Relaxed structures: Cu2CrS4

Biaxial strain was applied to Cu2CrS4 in the (001) plane. Positive strain is tensile. Indices refer to the conventional cell of the ordered crystal (P-42m). The atoms and the rest of the lattice relaxed, so that the only stress is the imposed one.

Cu2CrS4 (P-42m), -2% biaxial strain in the (001) plane, relaxed in r2SCAN+rVV10 (our DFT code):
{"group": "P-42m", "cell": {"a": 5.103, "c": 5.18}, "sites": [["Cr", "1a", 0, 0, 0], ["Cu", "2e", 0, 0.5, 0], ["S", "4n", 0.2321, 0.2321, 0.2521]]}

Cu2CrS4 (P-42m), -2% biaxial strain in the (001) plane, relaxed in rVV10 (our DFT code):
{"group": "P-42m", "cell": {"a": 5.175, "c": 5.196}, "sites": [["Cr", "1a", 0, 0, 0], ["Cu", "2e", 0, 0.5, 0], ["S", "4n", 0.2314, 0.2314, 0.2562]]}

Cu2CrS4 (P-42m), -2% biaxial strain in the (001) plane, relaxed in LDA (GPAW):
{"group": "P-42m", "cell": {"a": 5.018, "c": 4.995}, "sites": [["Cr", "1a", 0, 0, 0], ["Cu", "2e", 0, 0.5, 0], ["S", "4n", 0.2328, 0.2328, 0.2624]]}

Cu2CrS4 (P-42m), -1% biaxial strain in the (001) plane, relaxed in r2SCAN+rVV10 (our DFT code):
{"group": "P-42m", "cell": {"a": 5.155, "c": 5.152}, "sites": [["Cr", "1a", 0, 0, 0], ["Cu", "2e", 0, 0.5, 0], ["S", "4n", 0.2311, 0.2311, 0.2511]]}

Cu2CrS4 (P-42m), -1% biaxial strain in the (001) plane, relaxed in rVV10 (our DFT code):
{"group": "P-42m", "cell": {"a": 5.228, "c": 5.166}, "sites": [["Cr", "1a", 0, 0, 0], ["Cu", "2e", 0, 0.5, 0], ["S", "4n", 0.2304, 0.2304, 0.2554]]}

Cu2CrS4 (P-42m), -1% biaxial strain in the (001) plane, relaxed in LDA (GPAW):
{"group": "P-42m", "cell": {"a": 5.069, "c": 4.968}, "sites": [["Cr", "1a", 0, 0, 0], ["Cu", "2e", 0, 0.5, 0], ["S", "4n", 0.2319, 0.2319, 0.2613]]}

Cu2CrS4 (P-42m), +1% biaxial strain in the (001) plane, relaxed in r2SCAN+rVV10 (our DFT code):
{"group": "P-42m", "cell": {"a": 5.259, "c": 5.097}, "sites": [["Cr", "1a", 0, 0, 0], ["Cu", "2e", 0, 0.5, 0], ["S", "4n", 0.2291, 0.2291, 0.2494]]}

Cu2CrS4 (P-42m), +1% biaxial strain in the (001) plane, relaxed in rVV10 (our DFT code):
{"group": "P-42m", "cell": {"a": 5.334, "c": 5.109}, "sites": [["Cr", "1a", 0, 0, 0], ["Cu", "2e", 0, 0.5, 0], ["S", "4n", 0.2283, 0.2283, 0.2538]]}

Cu2CrS4 (P-42m), +1% biaxial strain in the (001) plane, relaxed in LDA (GPAW):
{"group": "P-42m", "cell": {"a": 5.171, "c": 4.916}, "sites": [["Cr", "1a", 0, 0, 0], ["Cu", "2e", 0, 0.5, 0], ["S", "4n", 0.23, 0.23, 0.2591]]}

Cu2CrS4 (P-42m), +2% biaxial strain in the (001) plane, relaxed in r2SCAN+rVV10 (our DFT code):
{"group": "P-42m", "cell": {"a": 5.311, "c": 5.069}, "sites": [["Cr", "1a", 0, 0, 0], ["Cu", "2e", 0, 0.5, 0], ["S", "4n", 0.2281, 0.2281, 0.2486]]}

Cu2CrS4 (P-42m), +2% biaxial strain in the (001) plane, relaxed in rVV10 (our DFT code):
{"group": "P-42m", "cell": {"a": 5.386, "c": 5.079}, "sites": [["Cr", "1a", 0, 0, 0], ["Cu", "2e", 0, 0.5, 0], ["S", "4n", 0.2273, 0.2273, 0.2531]]}

Cu2CrS4 (P-42m), +2% biaxial strain in the (001) plane, relaxed in LDA (GPAW):
{"group": "P-42m", "cell": {"a": 5.222, "c": 4.889}, "sites": [["Cr", "1a", 0, 0, 0], ["Cu", "2e", 0, 0.5, 0], ["S", "4n", 0.229, 0.229, 0.2582]]}

Cu2CrS4 (P-42m), +2% biaxial strain in the (001) plane, other dimensions held, relaxed in r2SCAN+rVV10 (our DFT code):
{"group": "P-42m", "cell": {"a": 5.311, "c": 5.124}, "sites": [["Cr", "1a", 0, 0, 0], ["Cu", "2e", 0, 0.5, 0], ["S", "4n", 0.2279, 0.2279, 0.2463]]}

Cu2CrS4 (P-42m), +2% biaxial strain in the (001) plane, other dimensions held, relaxed in rVV10 (our DFT code):
{"group": "P-42m", "cell": {"a": 5.386, "c": 5.137}, "sites": [["Cr", "1a", 0, 0, 0], ["Cu", "2e", 0, 0.5, 0], ["S", "4n", 0.2271, 0.2271, 0.2507]]}

Cu2CrS4 (P-42m), +2% biaxial strain in the (001) plane, other dimensions held, relaxed in LDA (GPAW):
{"group": "P-42m", "cell": {"a": 5.222, "c": 4.942}, "sites": [["Cr", "1a", 0, 0, 0], ["Cu", "2e", 0, 0.5, 0], ["S", "4n", 0.2289, 0.2289, 0.2558]]}
